Relaxed surfaces of BaLiP (P63/mmc)

Miller indices refer to the conventional cell with roughly a = 4.5 Å, c = 8.6 Å. A slab's termination, or an adsorbate's site, needn't be the most stable one. Unless it was free, the lattice is the bulk crystal's, which may come from another functional.

A (10-12) slab (6 Ba, 6 Li and 6 P atoms), relaxed in r2SCAN with the first 6 atoms held:
18
Lattice="4.5173 0 0 0 11.7168 0 0 0 22.5947" pbc="T T F"
Li 2.259 3.998 10.812
P 0 9.857 10.812
Ba 2.259 0.634 11.297
Ba 0 6.492 11.297
P 0 3.127 11.783
Li 2.259 8.986 11.783
Li 0 6.253 8.022
P 2.259 0.82 8.174
Ba 0 3.014 8.153
Ba 2.259 9.312 8.56
Li 0 11.671 8.834
P 2.259 5.901 8.851
P 2.259 7.083 13.743
Li 0 1.313 13.76
Ba 2.259 3.672 14.035
P 2.259 0.447 14.421
Ba 0 9.97 14.442
Li 0 6.731 14.573

A (10-12) slab (6 Ba, 6 Li and 6 P atoms), relaxed in r2SCAN with the first 10 atoms held:
18
Lattice="4.5173 0 0 0 11.7168 0 0 0 22.5947" pbc="T T F"
Li 0 6.253 6.772
P 2.259 0.82 6.924
Ba 0 3.014 6.903
Ba 2.259 9.312 7.31
P 2.259 5.901 7.601
Li 0 11.671 7.584
Li 2.259 3.998 9.562
P 0 9.857 9.562
Ba 2.259 0.634 10.047
Ba 0 6.492 10.047
P 0 3.245 10.641
Li 2.259 9.063 10.793
Li 0 1.337 12.516
P 2.259 7.138 12.574
Ba 2.259 3.725 12.841
P 2.259 0.454 13.182
Li 0 6.757 13.343
Ba 0 10.003 13.329

A (10-12) slab with CO added as an adsorbate (12 Ba, 1 C, 12 Li, 1 O and 12 P atoms), relaxed in r2SCAN with the first 20 atoms held:
38
Lattice="9.0346 0 0 0 11.7168 0 0 0 22.5947" pbc="T T F"
Li 0 6.253 6.772
Li 4.517 6.253 6.772
P 2.259 0.82 6.924
P 6.776 0.82 6.924
Ba 0 3.014 6.903
Ba 4.517 3.014 6.903
Ba 2.259 9.312 7.31
Ba 6.776 9.312 7.31
P 2.259 5.901 7.601
P 6.776 5.901 7.601
Li 0 11.671 7.584
Li 4.517 11.671 7.584
Li 2.259 3.998 9.562
Li 6.776 3.998 9.562
P 0 9.857 9.562
P 4.517 9.857 9.562
Ba 2.259 0.634 10.047
Ba 6.776 0.634 10.047
Ba 0 6.492 10.047
Ba 4.517 6.492 10.047
P 0.001 3.207 10.646
P 4.495 3.221 10.661
Li 6.777 9.049 10.77
Li 2.268 9.402 10.881
Li 8.995 1.147 12.439
Li 4.547 1.171 12.443
P 6.857 7.099 12.54
P 2.328 7.55 12.633
Ba 6.764 3.71 12.87
Ba 2.229 3.293 13.033
P 2.257 0.092 13.081
P 6.779 0.42 13.214
Li 0.178 6.459 13.352
Ba 8.921 9.836 13.389
Li 4.599 6.564 13.46
Ba 4.634 9.902 13.46
C 2.186 6.027 13.612
O 3.243 5.463 14.115

A (10-12) slab with CO added as an adsorbate (12 Ba, 1 C, 12 Li, 1 O and 12 P atoms), relaxed in r2SCAN with the first 20 atoms held:
38
Lattice="9.0346 0 0 0 11.7168 0 0 0 22.5947" pbc="T T F"
Li 0 6.253 6.772
Li 4.517 6.253 6.772
P 2.259 0.82 6.924
P 6.776 0.82 6.924
Ba 0 3.014 6.903
Ba 4.517 3.014 6.903
Ba 2.259 9.312 7.31
Ba 6.776 9.312 7.31
P 2.259 5.901 7.601
P 6.776 5.901 7.601
Li 0 11.671 7.584
Li 4.517 11.671 7.584
Li 2.259 3.998 9.562
Li 6.776 3.998 9.562
P 0 9.857 9.562
P 4.517 9.857 9.562
Ba 2.259 0.634 10.047
Ba 6.776 0.634 10.047
Ba 0 6.492 10.047
Ba 4.517 6.492 10.047
P 0 3.233 10.585
P 4.517 3.244 10.657
Li 2.269 9.045 10.765
Li 6.765 9.046 10.766
Li 4.517 1.37 12.54
Li 0 1.425 12.553
P 2.257 7.149 12.566
P 6.779 7.147 12.566
Ba 2.215 3.734 12.852
Ba 6.822 3.732 12.852
P 2.252 0.439 13.197
P 6.781 0.437 13.195
Ba 0 9.977 13.246
Li 4.518 6.74 13.338
Ba 4.516 9.987 13.313
Li 0.001 6.759 13.368
C 0.008 2.211 14.512
O 0.011 2.23 15.662

A (10-12) slab with CO added as an adsorbate (12 Ba, 1 C, 12 Li, 1 O and 12 P atoms), relaxed in r2SCAN with the first 20 atoms held:
38
Lattice="9.0346 0 0 0 11.7168 0 0 0 22.5947" pbc="T T F"
Li 0 6.253 6.772
Li 4.517 6.253 6.772
P 2.259 0.82 6.924
P 6.776 0.82 6.924
Ba 0 3.014 6.903
Ba 4.517 3.014 6.903
Ba 2.259 9.312 7.31
Ba 6.776 9.312 7.31
P 2.259 5.901 7.601
P 6.776 5.901 7.601
Li 0 11.671 7.584
Li 4.517 11.671 7.584
Li 2.259 3.998 9.562
Li 6.776 3.998 9.562
P 0 9.857 9.562
P 4.517 9.857 9.562
Ba 2.259 0.634 10.047
Ba 6.776 0.634 10.047
Ba 0 6.492 10.047
Ba 4.517 6.492 10.047
P 9.026 3.24 10.648
P 4.51 3.248 10.655
Li 2.269 9.057 10.77
Li 6.78 9.094 10.788
Li 0.002 1.303 12.513
Li 4.501 1.314 12.509
P 2.274 7.141 12.52
P 6.795 7.156 12.597
Ba 6.765 3.648 12.862
Ba 2.23 3.732 12.861
P 2.255 0.438 13.177
P 6.772 0.401 13.16
Li 4.507 6.737 13.331
Ba 0.015 9.961 13.311
Ba 4.497 9.986 13.332
Li 0.039 6.697 13.42
C 7.904 5.883 14.883
O 7.116 5.383 15.561

A (10-12) slab with CO added as an adsorbate (12 Ba, 1 C, 12 Li, 1 O and 12 P atoms), relaxed in r2SCAN with the first 20 atoms held:
38
Lattice="9.0346 0 0 0 11.7168 0 0 0 22.5947" pbc="T T F"
Li 0 6.253 6.772
Li 4.517 6.253 6.772
P 2.259 0.82 6.924
P 6.776 0.82 6.924
Ba 0 3.014 6.903
Ba 4.517 3.014 6.903
Ba 2.259 9.312 7.31
Ba 6.776 9.312 7.31
P 2.259 5.901 7.601
P 6.776 5.901 7.601
Li 0 11.671 7.584
Li 4.517 11.671 7.584
Li 2.259 3.998 9.562
Li 6.776 3.998 9.562
P 0 9.857 9.562
P 4.517 9.857 9.562
Ba 2.259 0.634 10.047
Ba 6.776 0.634 10.047
Ba 0 6.492 10.047
Ba 4.517 6.492 10.047
P 0.004 3.238 10.647
P 4.511 3.241 10.653
Li 2.251 9.063 10.831
Li 6.79 9.059 10.783
Li 4.524 1.346 12.519
Li 9.022 1.337 12.498
P 2.257 7.077 12.536
P 6.767 7.173 12.59
Ba 2.253 3.762 12.839
Ba 6.777 3.75 12.851
P 2.255 0.431 13.182
P 6.77 0.507 13.201
Li 0 6.794 13.348
Li 4.506 6.767 13.349
Ba 4.594 10.003 13.401
Ba 8.995 10.03 13.442
C 2.06 10.579 15.313
O 3.082 10.422 15.849

A (10-12) slab (12 Ba, 12 Li and 12 P atoms), relaxed in r2SCAN with the first 20 atoms held:
36
Lattice="9.0346 0 0 0 11.7168 0 0 0 22.5947" pbc="T T F"
Li 0 6.253 6.772
Li 4.517 6.253 6.772
P 2.259 0.82 6.924
P 6.776 0.82 6.924
Ba 0 3.014 6.903
Ba 4.517 3.014 6.903
Ba 2.259 9.312 7.31
Ba 6.776 9.312 7.31
P 2.259 5.901 7.601
P 6.776 5.901 7.601
Li 0 11.671 7.584
Li 4.517 11.671 7.584
Li 2.259 3.998 9.562
Li 6.776 3.998 9.562
P 0 9.857 9.562
P 4.517 9.857 9.562
Ba 2.259 0.634 10.047
Ba 6.776 0.634 10.047
Ba 0 6.492 10.047
Ba 4.517 6.492 10.047
P 0 3.246 10.64
P 4.517 3.245 10.637
Li 2.257 9.06 10.786
Li 6.777 9.062 10.791
Li 0.001 1.336 12.522
Li 4.516 1.337 12.519
P 2.26 7.139 12.573
P 6.777 7.135 12.573
Ba 2.26 3.724 12.839
Ba 6.775 3.719 12.84
P 2.26 0.455 13.178
P 6.775 0.451 13.178
Li 0 6.755 13.343
Li 4.52 6.758 13.346
Ba 0.001 9.997 13.319
Ba 4.513 10.002 13.322
